Relaxed structures from a DFT study of interstitial Cr inside the layer in free-standing monolayer 2H-WS2

They can include metastable forms and reference structures, such as a clean host or a free molecule. Learned potentials proposed many of the starting structures, and made any amorphous part.

A slab (CrS72W36, charge +2), relaxed in r2SCAN+rVV10:
109
Lattice="19.0199 0 0 -9.5099 16.4717 0 0 0 19" pbc="T T F"
S -1.583 4.786 7.828
S -7.741 15.451 7.828
S 4.574 15.451 7.828
S 3.19 1.833 7.939
S 6.351 1.836 7.933
S 9.501 1.836 7.933
S 12.662 1.833 7.939
S 1.598 4.59 7.939
S 4.766 4.581 7.937
S 7.926 4.58 7.932
S 11.087 4.581 7.937
S 14.255 4.59 7.939
S 3.181 7.326 7.933
S 6.346 7.318 7.932
S 9.507 7.318 7.932
S 12.671 7.326 7.933
S -3.189 7.378 7.931
S 0.021 7.378 7.931
S -4.749 10.069 7.928
S -1.584 10.079 7.93
S 1.581 10.069 7.928
S 4.756 10.054 7.933
S 7.926 10.055 7.937
S 11.096 10.054 7.933
S -6.299 12.765 7.932
S -3.157 12.804 7.93
S -0.011 12.804 7.93
S 3.131 12.765 7.931
S 6.334 12.793 7.939
S 9.518 12.794 7.939
S -4.694 15.545 7.932
S 1.526 15.545 7.931
S -1.584 15.55 7.928
S -0.023 1.816 7.989
S 15.876 1.816 7.989
S 7.927 15.585 7.989
W 6.369 0.002 9.5
W 9.483 0.002 9.5
Cr 17.437 0.915 9.5
W 4.77 2.747 9.5
W 11.082 2.747 9.5
W 1.62 2.765 9.5
W 7.926 2.754 9.5
W 14.232 2.765 9.5
W -1.583 3.192 9.5
W 3.18 5.501 9.5
W 6.347 5.494 9.5
W 9.505 5.494 9.5
W 12.673 5.501 9.5
W -3.181 5.562 9.5
W 0.014 5.562 9.5
W 4.764 8.231 9.5
W 7.926 8.229 9.5
W 11.088 8.231 9.5
W -1.584 8.266 9.5
W 1.602 8.259 9.5
W 14.25 8.259 9.5
W -3.166 10.983 9.5
W -0.002 10.983 9.5
W 3.159 10.955 9.5
W 6.336 10.968 9.5
W 9.516 10.968 9.5
W 12.693 10.955 9.5
W -7.868 13.68 9.5
W -4.727 13.711 9.5
W -1.584 13.723 9.5
W 1.56 13.711 9.5
W 4.701 13.679 9.5
W 7.926 13.686 9.5
W -9.121 16.248 9.5
W 5.954 16.248 9.5
W -6.27 16.447 9.5
W 3.103 16.447 9.5
S -0.024 1.816 11.011
S 15.876 1.816 11.01
S 7.926 15.585 11.011
S 3.19 1.833 11.061
S 6.352 1.836 11.067
S 9.501 1.836 11.067
S 12.662 1.833 11.061
S 1.598 4.59 11.061
S 4.766 4.581 11.062
S 7.926 4.58 11.067
S 11.087 4.581 11.062
S 14.255 4.59 11.061
S 3.181 7.326 11.067
S 6.346 7.318 11.067
S 9.507 7.318 11.067
S 12.671 7.326 11.067
S -3.189 7.378 11.068
S 0.021 7.378 11.068
S -4.749 10.069 11.071
S -1.584 10.079 11.07
S 1.581 10.069 11.071
S 4.756 10.054 11.067
S 7.926 10.055 11.062
S 11.096 10.054 11.067
S -6.299 12.765 11.068
S -3.157 12.804 11.07
S -0.011 12.804 11.07
S 3.131 12.765 11.068
S 6.334 12.793 11.061
S 9.518 12.794 11.061
S -4.693 15.545 11.069
S 1.526 15.545 11.068
S -1.584 15.55 11.071
S -1.584 4.786 11.171
S -7.741 15.451 11.172
S 4.574 15.451 11.172

A slab (CrS72W36, charge +2), relaxed in r2SCAN+rVV10:
109
Lattice="19.0199 0 0 -9.5099 16.4717 0 0 0 19" pbc="T T F"
S 0 2.196 7.818
S -7.607 15.368 7.813
S 7.608 15.37 7.812
S 3.194 1.843 8.009
S 6.361 1.838 8.014
S 9.51 1.834 8.022
S 12.659 1.838 8.014
S 15.826 1.843 8.01
S 4.774 4.588 8.015
S 7.932 4.578 8.023
S 11.089 4.578 8.023
S 14.247 4.588 8.015
S -1.619 4.668 8.01
S 1.62 4.668 8.009
S -3.178 7.345 8.02
S 3.178 7.345 8.02
S 6.345 7.316 8.023
S 9.51 7.311 8.023
S 12.676 7.316 8.023
S 0 7.356 8.016
S -4.737 10.045 8.02
S 4.738 10.045 8.02
S 7.923 10.041 8.015
S 11.098 10.041 8.015
S -1.579 10.068 8.025
S 1.58 10.068 8.025
S -6.276 12.732 8.01
S 6.277 12.733 8.01
S -3.138 12.791 8.016
S 0 12.803 8.025
S 3.139 12.792 8.015
S 9.51 12.782 8.012
S -4.657 15.538 8.009
S -1.559 15.549 8.019
S 1.56 15.549 8.019
S 4.659 15.538 8.009
W -9.509 16.469 8.398
W -1.594 2.823 9.547
W 1.594 2.822 9.546
W -7.86 13.679 9.547
W 7.861 13.68 9.547
W -6.27 16.438 9.545
W 6.272 16.438 9.546
W 6.382 0.005 9.581
W 9.51 0.004 9.59
W 12.639 0.005 9.581
W 7.931 2.75 9.587
W 11.089 2.75 9.587
W 4.768 2.751 9.572
W 14.252 2.751 9.572
W 0 5.536 9.575
W 3.196 5.522 9.581
W 6.349 5.491 9.588
W 9.51 5.489 9.59
W 12.672 5.492 9.588
W 15.824 5.522 9.582
W -1.586 8.246 9.591
W 1.587 8.246 9.591
W 4.76 8.231 9.591
W 7.927 8.226 9.588
W 11.093 8.225 9.588
W 14.26 8.231 9.591
W 6.326 10.94 9.582
W 12.695 10.94 9.582
W -3.16 10.972 9.591
W 0.001 10.98 9.595
W 3.161 10.973 9.591
W 9.51 10.964 9.573
W -4.714 13.701 9.575
W -1.574 13.72 9.591
W 1.575 13.72 9.591
W 4.714 13.701 9.574
Cr 9.511 16.467 10.532
S 3.167 1.827 11.099
S 6.345 1.836 11.147
S 12.675 1.836 11.147
S 15.853 1.827 11.099
S -1.61 4.63 11.128
S 1.611 4.629 11.128
S 4.765 4.574 11.147
S 14.256 4.574 11.147
S 7.93 10.055 11.148
S 11.091 10.055 11.148
S -6.304 12.76 11.128
S 6.305 12.76 11.128
S 9.51 12.813 11.1
S -4.695 15.55 11.127
S 4.696 15.55 11.126
S 9.51 1.835 11.156
S 0 2.079 11.183
S 7.929 4.575 11.156
S 11.092 4.575 11.156
S -3.176 7.333 11.158
S 0.001 7.339 11.157
S 3.177 7.333 11.158
S 6.346 7.315 11.157
S 9.51 7.315 11.156
S 12.674 7.315 11.157
S -4.746 10.052 11.158
S -1.582 10.066 11.161
S 1.583 10.066 11.161
S 4.747 10.052 11.158
S -3.153 12.8 11.157
S 0.001 12.807 11.161
S 3.154 12.8 11.157
S -7.706 15.428 11.187
S 7.707 15.428 11.188
S -1.569 15.554 11.157
S 1.571 15.554 11.157

A slab (CrS72W36, charge +2, net moment 2 μB), relaxed in r2SCAN+rVV10:
109
Lattice="19.0199 0 0 -9.5099 16.4717 0 0 0 19" pbc="T T F"
S 0.008 2.191 7.769
S -7.608 15.382 7.769
S 7.627 15.384 7.803
S 3.188 1.841 8.025
S 6.357 1.839 8.024
S 9.51 1.833 8.032
S 12.659 1.837 8.023
S 15.823 1.852 8.011
S 4.772 4.585 8.024
S 7.93 4.577 8.033
S 11.088 4.578 8.031
S 14.247 4.588 8.022
S -1.617 4.651 8.014
S 1.613 4.654 8.013
S -3.175 7.343 8.026
S 0.002 7.348 8.026
S 3.177 7.34 8.031
S 6.343 7.318 8.032
S 9.51 7.312 8.031
S 12.676 7.317 8.029
S -4.737 10.049 8.026
S 7.921 10.043 8.022
S 11.099 10.043 8.021
S -1.578 10.069 8.033
S 1.584 10.071 8.034
S 4.745 10.053 8.031
S -6.29 12.745 8.014
S -3.144 12.798 8.025
S 0.005 12.807 8.034
S 3.15 12.799 8.027
S 6.3 12.755 8.021
S 9.516 12.776 8.009
S -4.673 15.541 8.012
S 4.687 15.549 8.022
S -1.565 15.552 8.031
S 1.569 15.553 8.031
W 0.012 0.007 8.36
W 6.367 0.007 9.59
W 9.511 0.004 9.6
W 12.654 0.007 9.592
W 7.931 2.748 9.597
W -1.6 2.803 9.553
W 1.585 2.815 9.557
W 4.767 2.752 9.584
W 11.089 2.751 9.597
W 14.25 2.752 9.58
W 0.001 5.521 9.582
W 3.19 5.51 9.59
W 6.346 5.493 9.597
W 9.509 5.489 9.599
W 12.672 5.493 9.595
W 15.83 5.518 9.586
W -1.586 8.245 9.597
W 1.587 8.247 9.599
W 4.76 8.234 9.599
W 7.928 8.226 9.596
W 11.094 8.226 9.595
W 14.261 8.233 9.597
W 12.695 10.948 9.586
W -3.162 10.975 9.597
W 0.002 10.981 9.602
W 3.167 10.977 9.6
W 6.334 10.953 9.591
W 9.509 10.963 9.579
W -7.882 13.683 9.552
W -4.728 13.71 9.581
W -1.574 13.722 9.599
W 1.581 13.725 9.601
W 4.73 13.711 9.585
W 7.902 13.692 9.558
W -6.28 16.437 9.557
W 6.3 16.468 9.559
Cr 0.012 0.007 10.547
S 3.16 1.824 11.11
S 15.853 1.841 11.115
S -1.609 4.612 11.135
S 1.604 4.617 11.142
S -6.32 12.771 11.134
S 6.329 12.781 11.136
S 9.521 12.807 11.114
S -4.711 15.551 11.141
S 4.724 15.56 11.137
S 6.343 1.837 11.158
S 9.511 1.834 11.166
S 12.676 1.838 11.157
S -0.003 2.075 11.231
S 4.763 4.574 11.158
S 7.927 4.576 11.164
S 11.092 4.578 11.164
S 14.257 4.577 11.153
S -3.174 7.331 11.163
S 0.001 7.332 11.161
S 3.175 7.329 11.163
S 6.345 7.318 11.165
S 9.511 7.316 11.164
S 12.676 7.317 11.163
S -4.747 10.056 11.163
S -1.583 10.067 11.167
S 1.586 10.069 11.169
S 4.754 10.059 11.165
S 7.931 10.057 11.156
S 11.093 10.057 11.152
S -3.16 12.805 11.161
S 0.003 12.81 11.169
S 3.164 12.807 11.166
S -7.716 15.431 11.23
S 7.731 15.443 11.231
S -1.575 15.555 11.164
S 1.579 15.558 11.166

A slab (CrS72W36, charge +2, net moment 4 μB), relaxed in r2SCAN+rVV10:
109
Lattice="19.0199 0 0 -9.5099 16.4717 0 0 0 19" pbc="T T F"
S -7.602 15.375 7.741
S 0.006 2.187 7.754
S 7.66 15.402 7.821
S 3.188 1.837 8.014
S 6.354 1.839 8.009
S 9.508 1.833 8.012
S 12.66 1.838 8.002
S 15.824 1.849 7.991
S -1.615 4.646 7.995
S 1.614 4.64 7.999
S 4.771 4.58 8.009
S 7.929 4.576 8.014
S 11.087 4.577 8.01
S 14.246 4.588 7.999
S -3.174 7.34 8.003
S 0.004 7.344 8.003
S 3.179 7.336 8.01
S 6.343 7.315 8.012
S 9.509 7.311 8.01
S 12.676 7.317 8.006
S -4.738 10.049 8.003
S 7.924 10.043 8.003
S 11.097 10.041 7.999
S -1.576 10.068 8.009
S 1.587 10.069 8.011
S 4.748 10.053 8.01
S -6.291 12.746 7.996
S -3.145 12.799 8.003
S 0.006 12.807 8.011
S 3.156 12.801 8.007
S 6.304 12.758 7.997
S 9.516 12.779 7.994
S -4.68 15.546 8
S 4.691 15.549 7.997
S -1.565 15.553 8.01
S 1.571 15.554 8.009
W 0.046 0.015 8.344
W 15.796 0.001 9.544
W -1.601 2.8 9.538
W -7.88 13.685 9.539
W 7.9 13.679 9.546
W 6.37 0.005 9.572
W 9.513 0.003 9.578
W 12.657 0.007 9.57
W 4.767 2.749 9.574
W 7.93 2.748 9.579
W 11.089 2.749 9.576
W 1.587 2.8 9.551
W 14.25 2.755 9.559
W 0.001 5.518 9.563
W 3.191 5.509 9.573
W 6.347 5.49 9.579
W 9.509 5.488 9.579
W 12.672 5.493 9.573
W 15.828 5.514 9.564
W -1.584 8.243 9.573
W 1.589 8.244 9.577
W 4.761 8.233 9.579
W 7.927 8.226 9.576
W 11.095 8.225 9.573
W 14.262 8.232 9.573
W 12.692 10.946 9.564
W -3.16 10.974 9.573
W 0.004 10.981 9.578
W 3.169 10.977 9.578
W 6.337 10.955 9.57
W 9.513 10.961 9.56
W -4.727 13.709 9.563
W -1.573 13.722 9.576
W 1.583 13.724 9.577
W 4.739 13.715 9.564
W -6.289 16.44 9.55
Cr 0.078 0.029 10.616
S 3.163 1.822 11.109
S 6.346 1.834 11.142
S 9.512 1.833 11.145
S 12.676 1.838 11.135
S 15.85 1.841 11.099
S -1.611 4.614 11.115
S 1.605 4.614 11.123
S 4.763 4.575 11.143
S 7.929 4.575 11.146
S 11.093 4.577 11.143
S 14.255 4.578 11.133
S -3.174 7.33 11.138
S 0.001 7.331 11.14
S 3.176 7.33 11.143
S 6.345 7.318 11.145
S 9.512 7.315 11.143
S 12.678 7.317 11.141
S -4.746 10.054 11.138
S -1.581 10.066 11.143
S 1.587 10.067 11.145
S 4.755 10.059 11.143
S 7.932 10.056 11.136
S 11.094 10.054 11.133
S -6.315 12.765 11.116
S -3.157 12.803 11.139
S 0.005 12.809 11.145
S 3.167 12.808 11.141
S 6.328 12.78 11.122
S 9.524 12.805 11.1
S -4.707 15.551 11.123
S -1.571 15.553 11.143
S 1.581 15.557 11.143
S 4.723 15.559 11.122
S -0.016 2.103 11.247
S 7.754 15.458 11.199
S -7.682 15.398 11.259

A slab (CrS72W36), relaxed in r2SCAN+rVV10:
109
Lattice="19.0199 0 0 -9.5099 16.4717 0 0 0 19" pbc="T T F"
S 0 2.178 7.749
S -7.623 15.381 7.747
S 7.625 15.383 7.749
S 3.189 1.841 8.002
S 6.355 1.833 8.011
S 9.51 1.831 8.021
S 12.665 1.833 8.011
S 15.83 1.841 8.002
S -1.609 4.638 8.005
S 1.609 4.638 8.005
S 4.766 4.586 8.011
S 7.929 4.577 8.021
S 11.091 4.577 8.021
S 14.254 4.586 8.012
S -3.173 7.338 8.019
S 0 7.345 8.015
S 3.173 7.338 8.019
S 6.341 7.319 8.021
S 9.51 7.316 8.021
S 12.679 7.319 8.021
S -4.74 10.053 8.018
S -1.58 10.068 8.023
S 1.581 10.068 8.023
S 4.741 10.054 8.019
S 7.921 10.05 8.011
S 11.099 10.05 8.011
S -6.297 12.758 8.005
S -3.148 12.798 8.014
S 0.001 12.805 8.023
S 3.149 12.798 8.015
S 6.298 12.759 8.005
S 9.51 12.787 8.002
S -4.688 15.545 8.004
S -1.567 15.549 8.018
S 1.568 15.549 8.018
S 4.69 15.546 8.005
W 0.002 0 8.398
W -1.589 2.787 9.539
W 1.588 2.787 9.54
W -7.89 13.701 9.539
W 7.891 13.702 9.539
W -6.302 16.452 9.539
W 6.303 16.454 9.539
W 6.365 0 9.576
W 9.51 0 9.586
W 12.656 0 9.576
W 4.763 2.749 9.565
W 7.928 2.747 9.582
W 11.092 2.747 9.583
W 14.257 2.749 9.566
W -3.183 5.511 9.576
W 0 5.519 9.57
W 3.183 5.511 9.576
W 6.344 5.491 9.583
W 9.51 5.49 9.585
W 12.676 5.491 9.583
W -4.755 8.235 9.586
W -1.584 8.243 9.587
W 1.585 8.244 9.587
W 4.756 8.235 9.586
W 7.926 8.231 9.583
W 11.094 8.231 9.583
W -6.327 10.958 9.576
W -3.162 10.977 9.586
W 0.001 10.98 9.591
W 3.163 10.977 9.587
W 6.328 10.959 9.576
W 9.51 10.971 9.565
W -4.73 13.711 9.569
W -1.578 13.721 9.586
W 1.579 13.721 9.586
W 4.731 13.712 9.57
Cr 0.002 0 10.541
S 3.162 1.824 11.092
S 6.338 1.833 11.139
S 9.51 1.832 11.148
S 12.682 1.833 11.139
S 15.858 1.825 11.093
S -1.599 4.598 11.121
S 1.599 4.598 11.121
S 4.757 4.571 11.139
S 7.926 4.575 11.148
S 11.094 4.575 11.148
S 14.263 4.572 11.139
S -3.172 7.327 11.15
S 0 7.328 11.149
S 3.172 7.327 11.15
S 6.343 7.318 11.148
S 9.51 7.319 11.148
S 12.678 7.319 11.148
S -4.75 10.06 11.149
S 4.751 10.061 11.15
S 7.929 10.065 11.139
S 11.092 10.065 11.139
S -6.327 12.787 11.12
S -3.163 12.807 11.149
S 3.164 12.807 11.149
S 6.328 12.787 11.121
S 9.511 12.819 11.092
S -4.728 15.557 11.12
S -1.578 15.554 11.149
S 1.579 15.555 11.149
S 4.729 15.557 11.12
S -1.583 10.066 11.154
S 1.584 10.066 11.155
S 0 12.809 11.154
S 0 2.062 11.253
S -7.723 15.439 11.252
S 7.725 15.441 11.252

A slab (CrS72W36, net moment 2 μB), relaxed in r2SCAN+rVV10:
109
Lattice="19.0199 0 0 -9.5099 16.4717 0 0 0 19" pbc="T T F"
S -0.003 2.035 7.648
S 3.193 1.801 7.806
S 6.341 1.846 7.778
S 9.507 1.848 7.767
S 12.672 1.846 7.777
S 15.82 1.801 7.806
S -1.611 4.607 7.79
S 1.605 4.607 7.79
S 4.762 4.592 7.799
S 7.927 4.604 7.795
S 11.087 4.605 7.795
S 14.252 4.592 7.798
S -3.185 7.336 7.806
S -0.003 7.327 7.797
S 3.179 7.336 7.806
S 6.353 7.349 7.827
S 12.661 7.349 7.827
S 9.507 7.358 7.839
S -4.774 10.075 7.835
S -1.594 10.063 7.8
S 1.588 10.063 7.801
S 4.768 10.075 7.835
S -3.185 12.802 7.808
S -0.003 12.798 7.78
S 3.178 12.802 7.808
S -4.749 15.543 7.831
S -1.581 15.547 7.763
S 1.575 15.547 7.763
S 4.743 15.542 7.83
S 7.949 10.107 7.891
S 11.065 10.107 7.891
S -6.376 12.819 7.913
S 6.37 12.819 7.913
S -7.85 15.485 7.872
S 7.843 15.485 7.871
S 9.507 12.875 8.016
W -0.004 0.149 9.057
W 6.376 0.009 9.338
W 9.507 0.005 9.322
W 12.637 0.009 9.337
W 1.609 2.755 9.325
W 7.928 2.759 9.34
W 11.086 2.759 9.339
W 17.404 2.755 9.325
W -1.578 13.723 9.344
W 1.572 13.723 9.344
W 4.764 2.755 9.356
W 14.249 2.755 9.355
W -0.003 5.495 9.352
W 3.178 5.505 9.363
W 6.343 5.502 9.369
W 9.507 5.504 9.372
W 12.67 5.502 9.368
W 15.836 5.505 9.363
W -4.757 8.238 9.386
W -1.587 8.236 9.365
W 1.581 8.236 9.365
W 4.75 8.238 9.387
W 7.924 8.248 9.416
W 11.09 8.248 9.416
W -6.329 10.969 9.436
W -3.163 10.977 9.378
W -0.003 10.977 9.356
W 3.157 10.977 9.378
W 6.323 10.969 9.436
W -4.725 13.717 9.41
W 4.718 13.717 9.41
W -6.287 16.462 9.436
W 6.281 16.462 9.435
W 9.507 11 9.5
W -7.872 13.739 9.571
W 7.866 13.739 9.57
S -0.003 1.783 10.834
S 6.358 1.84 10.906
S 9.507 1.832 10.894
S 12.656 1.84 10.905
S 3.184 1.859 10.929
S 15.83 1.859 10.928
S -1.593 4.572 10.905
S 1.586 4.572 10.906
S 4.759 4.58 10.925
S 7.925 4.572 10.923
S 11.089 4.572 10.922
S 14.254 4.58 10.924
S -3.165 7.319 10.937
S -0.003 7.314 10.924
S 3.158 7.319 10.937
S -1.574 10.061 10.93
S 1.567 10.061 10.93
S -3.124 12.806 10.943
S -0.003 12.812 10.911
S 3.118 12.806 10.942
S -4.634 15.572 10.942
S -1.559 15.562 10.897
S 1.553 15.562 10.897
S 4.627 15.572 10.941
S 6.329 7.312 10.953
S 9.507 7.309 10.965
S 12.685 7.312 10.952
S -4.721 10.048 10.964
S 4.715 10.048 10.965
S 7.902 10.05 11.015
S 11.112 10.05 11.015
S -6.246 12.75 11.024
S 6.24 12.75 11.023
S 9.507 12.819 11.107
Cr 9.507 15.966 11.257
S -7.415 15.381 11.352
S 7.408 15.381 11.351

A slab (CrS72W36, charge +1, net moment 1 μB), relaxed in r2SCAN+rVV10:
109
Lattice="19.0199 0 0 -9.5099 16.4717 0 0 0 19" pbc="T T F"
S 0 2.188 7.785
S -7.614 15.376 7.784
S 7.616 15.377 7.784
S 3.194 1.843 8.004
S 6.359 1.836 8.012
S 9.511 1.832 8.021
S 12.662 1.836 8.012
S 15.828 1.843 8.004
S 4.77 4.587 8.012
S 7.931 4.578 8.021
S 11.09 4.578 8.021
S 14.251 4.588 8.012
S -1.614 4.654 8.006
S 1.615 4.653 8.006
S -3.175 7.342 8.019
S 3.176 7.342 8.019
S 6.343 7.318 8.022
S 9.511 7.314 8.021
S 12.678 7.319 8.022
S 0.001 7.351 8.015
S -4.738 10.05 8.019
S 4.74 10.05 8.019
S 7.922 10.046 8.012
S 11.099 10.046 8.013
S -1.579 10.068 8.024
S 1.581 10.068 8.024
S -6.286 12.745 8.007
S 6.288 12.746 8.006
S -3.143 12.795 8.015
S 0.001 12.805 8.024
S 3.144 12.795 8.015
S 9.511 12.784 8.005
S -4.672 15.542 8.006
S -1.563 15.55 8.019
S 1.564 15.55 8.019
S 4.674 15.542 8.006
W 0.001 -0.001 8.404
W -1.591 2.805 9.542
W 1.593 2.805 9.542
W -7.875 13.69 9.542
W 7.877 13.69 9.542
W -6.285 16.447 9.542
W 6.286 16.447 9.541
W 6.374 0.002 9.578
W 9.511 0.002 9.588
W 12.648 0.002 9.578
W 7.93 2.749 9.585
W 11.091 2.749 9.584
W 4.767 2.751 9.568
W 14.254 2.751 9.568
W 0.001 5.528 9.572
W 3.19 5.517 9.578
W 6.347 5.492 9.585
W 9.511 5.49 9.587
W 12.674 5.492 9.585
W 15.831 5.517 9.578
W -1.585 8.245 9.589
W 1.587 8.245 9.588
W 4.758 8.234 9.588
W 7.927 8.229 9.585
W 11.094 8.229 9.585
W 14.263 8.234 9.588
W 6.327 10.95 9.578
W 12.695 10.95 9.579
W -3.161 10.975 9.589
W 0.001 10.98 9.592
W 3.163 10.975 9.589
W 9.511 10.967 9.568
W -4.722 13.707 9.572
W -1.575 13.721 9.589
W 1.577 13.721 9.588
W 4.723 13.707 9.572
Cr 0.001 -0.001 10.535
S 3.167 1.827 11.095
S 6.343 1.835 11.142
S 12.679 1.835 11.142
S 15.855 1.827 11.095
S -1.604 4.614 11.124
S 1.605 4.614 11.124
S 4.762 4.574 11.142
S 14.26 4.574 11.142
S 7.93 10.06 11.143
S 11.092 10.06 11.143
S -6.315 12.774 11.124
S 6.317 12.774 11.124
S 9.511 12.815 11.095
S -4.711 15.554 11.124
S 4.713 15.554 11.124
S 9.511 1.834 11.151
S 0 2.071 11.215
S 7.928 4.576 11.151
S 11.094 4.576 11.151
S -3.174 7.33 11.153
S 0.001 7.333 11.152
S 3.175 7.33 11.153
S 6.345 7.317 11.152
S 9.511 7.317 11.151
S 12.676 7.317 11.152
S -4.747 10.056 11.153
S -1.582 10.066 11.158
S 1.584 10.066 11.157
S 4.749 10.057 11.153
S -3.158 12.804 11.153
S 0.001 12.809 11.157
S 3.16 12.804 11.152
S -7.715 15.435 11.216
S 7.717 15.435 11.216
S -1.573 15.555 11.153
S 1.575 15.555 11.153

A slab (CrS72W36, charge +1, net moment 5 μB), relaxed in r2SCAN+rVV10:
109
Lattice="19.0199 0 0 -9.5099 16.4717 0 0 0 19" pbc="T T F"
S 0.001 2.164 7.771
S -7.635 15.39 7.771
S 7.638 15.39 7.772
S 3.189 1.84 7.971
S 6.355 1.839 7.968
S 9.511 1.835 7.972
S 12.667 1.839 7.968
S 15.834 1.84 7.971
S -1.612 4.64 7.964
S 1.615 4.64 7.965
S 4.771 4.583 7.968
S 7.931 4.578 7.973
S 11.092 4.578 7.973
S 14.252 4.583 7.968
S -3.174 7.338 7.967
S 0.002 7.344 7.964
S 3.177 7.338 7.967
S 6.346 7.318 7.972
S 9.511 7.315 7.973
S 12.677 7.318 7.972
S 7.927 10.05 7.968
S 11.096 10.05 7.968
S -4.741 10.052 7.967
S -1.58 10.068 7.968
S 1.583 10.068 7.968
S 4.745 10.052 7.967
S -6.296 12.754 7.964
S -3.149 12.8 7.964
S 0.002 12.807 7.968
S 3.152 12.8 7.964
S 6.3 12.755 7.964
S 9.512 12.791 7.971
S -4.683 15.549 7.964
S 4.686 15.549 7.964
S -1.565 15.553 7.967
S 1.569 15.553 7.967
W 0.002 0 8.413
W 6.374 0.005 9.531
W 9.511 0.003 9.536
W 12.649 0.005 9.531
W -1.595 2.803 9.516
W 1.598 2.803 9.516
W 4.768 2.752 9.53
W 7.931 2.75 9.537
W 11.092 2.75 9.537
W 14.255 2.752 9.53
W 0.002 5.524 9.527
W 3.192 5.516 9.531
W 6.348 5.492 9.537
W 9.511 5.491 9.539
W 12.675 5.492 9.537
W 15.831 5.516 9.531
W -4.756 8.234 9.536
W -1.584 8.245 9.534
W 1.587 8.245 9.534
W 4.759 8.234 9.536
W 7.928 8.229 9.537
W 11.095 8.229 9.537
W -3.161 10.976 9.534
W 0.002 10.981 9.535
W 3.164 10.976 9.534
W 6.33 10.951 9.531
W 9.512 10.968 9.53
W 12.693 10.951 9.531
W -7.879 13.688 9.516
W -4.724 13.71 9.527
W -1.575 13.723 9.534
W 1.578 13.723 9.534
W 4.728 13.71 9.527
W 7.883 13.688 9.516
W -6.283 16.453 9.516
W 6.286 16.453 9.516
Cr 0.002 0 10.746
S 3.17 1.83 11.071
S 6.347 1.836 11.099
S 9.511 1.833 11.102
S 12.676 1.836 11.099
S 15.852 1.83 11.071
S -1.606 4.623 11.084
S 1.609 4.623 11.084
S 4.764 4.578 11.099
S 7.929 4.577 11.104
S 11.094 4.577 11.104
S 14.259 4.578 11.099
S -3.172 7.333 11.101
S 0.002 7.336 11.1
S 3.175 7.333 11.101
S 6.344 7.319 11.102
S 9.511 7.318 11.104
S 12.679 7.319 11.102
S -4.744 10.056 11.101
S -1.581 10.068 11.101
S 1.584 10.068 11.101
S 4.747 10.057 11.101
S 7.928 10.058 11.099
S 11.095 10.058 11.099
S -6.309 12.768 11.084
S -3.155 12.803 11.1
S 0.002 12.808 11.101
S 3.158 12.804 11.1
S 6.312 12.768 11.084
S 9.512 12.812 11.071
S -4.701 15.553 11.084
S -1.571 15.553 11.101
S 1.574 15.553 11.101
S 4.704 15.553 11.084
S 0.001 2.12 11.229
S -7.673 15.412 11.229
S 7.676 15.412 11.228

A slab (CrS72W36, charge +2), relaxed in HSE06:
109
Lattice="18.9535 0 0 -9.4768 16.4142 0 0 0 19" pbc="T T F"
S -1.578 4.774 7.837
S -7.709 15.394 7.837
S 4.553 15.394 7.836
S 3.181 1.827 7.944
S 6.331 1.828 7.937
S 9.468 1.828 7.937
S 12.617 1.827 7.943
S 1.595 4.575 7.944
S 4.75 4.564 7.941
S 7.899 4.564 7.936
S 11.049 4.564 7.941
S 14.204 4.575 7.943
S 3.171 7.301 7.937
S 6.324 7.292 7.937
S 9.474 7.292 7.936
S 12.627 7.301 7.937
S -3.177 7.353 7.935
S 0.022 7.353 7.935
S -4.731 10.033 7.932
S -1.578 10.044 7.933
S 1.576 10.033 7.932
S 4.739 10.018 7.937
S 7.899 10.019 7.941
S 11.059 10.018 7.936
S -6.275 12.719 7.935
S 3.119 12.719 7.935
S 6.313 12.746 7.943
S 9.486 12.746 7.943
S -3.145 12.759 7.933
S -0.01 12.759 7.933
S -4.675 15.489 7.935
S -1.578 15.495 7.932
S 1.52 15.489 7.935
S -0.024 1.809 7.999
S 15.823 1.808 7.998
S 7.901 15.531 7.997
W 6.348 0 9.499
W 9.45 0.001 9.499
Cr 17.376 0.911 9.5
W 4.755 2.736 9.5
W 7.899 2.743 9.499
W 11.043 2.736 9.5
W 1.618 2.756 9.501
W 14.181 2.756 9.5
W -1.577 3.175 9.501
W -3.171 5.544 9.5
W 0.016 5.544 9.5
W 3.17 5.483 9.5
W 6.326 5.474 9.5
W 9.472 5.474 9.499
W 12.629 5.482 9.5
W -4.752 8.23 9.499
W -1.578 8.237 9.499
W 1.597 8.23 9.499
W 4.748 8.202 9.5
W 7.899 8.199 9.5
W 11.051 8.202 9.499
W -6.303 10.916 9.499
W -3.154 10.944 9.499
W -0.002 10.944 9.499
W 3.148 10.917 9.5
W 6.314 10.929 9.5
W 9.485 10.928 9.499
W -7.838 13.628 9.5
W 4.683 13.629 9.5
W 7.9 13.635 9.5
W -4.709 13.662 9.499
W -1.578 13.674 9.499
W 1.554 13.662 9.499
W -9.093 16.193 9.5
W 5.938 16.193 9.499
W -6.245 16.389 9.5
W 3.09 16.389 9.499
S -0.024 1.808 11.004
S 15.822 1.807 11.003
S 7.899 15.531 11.003
S 3.182 1.826 11.057
S 6.331 1.828 11.062
S 9.468 1.828 11.062
S 12.617 1.826 11.056
S 1.595 4.575 11.057
S 4.75 4.564 11.058
S 7.899 4.564 11.063
S 11.048 4.564 11.058
S 14.203 4.575 11.056
S 3.171 7.301 11.062
S 6.324 7.292 11.063
S 9.474 7.292 11.062
S 12.628 7.301 11.062
S -3.177 7.354 11.064
S 0.022 7.354 11.064
S -4.73 10.033 11.066
S -1.578 10.044 11.065
S 1.575 10.034 11.067
S 4.739 10.018 11.062
S 7.899 10.019 11.058
S 11.059 10.018 11.062
S -6.274 12.718 11.064
S 3.119 12.719 11.064
S 6.313 12.746 11.056
S 9.486 12.746 11.056
S -3.145 12.759 11.065
S -0.011 12.759 11.065
S -4.675 15.489 11.064
S -1.578 15.494 11.067
S 1.52 15.489 11.064
S -1.578 4.775 11.164
S -7.709 15.393 11.163
S 4.553 15.394 11.162
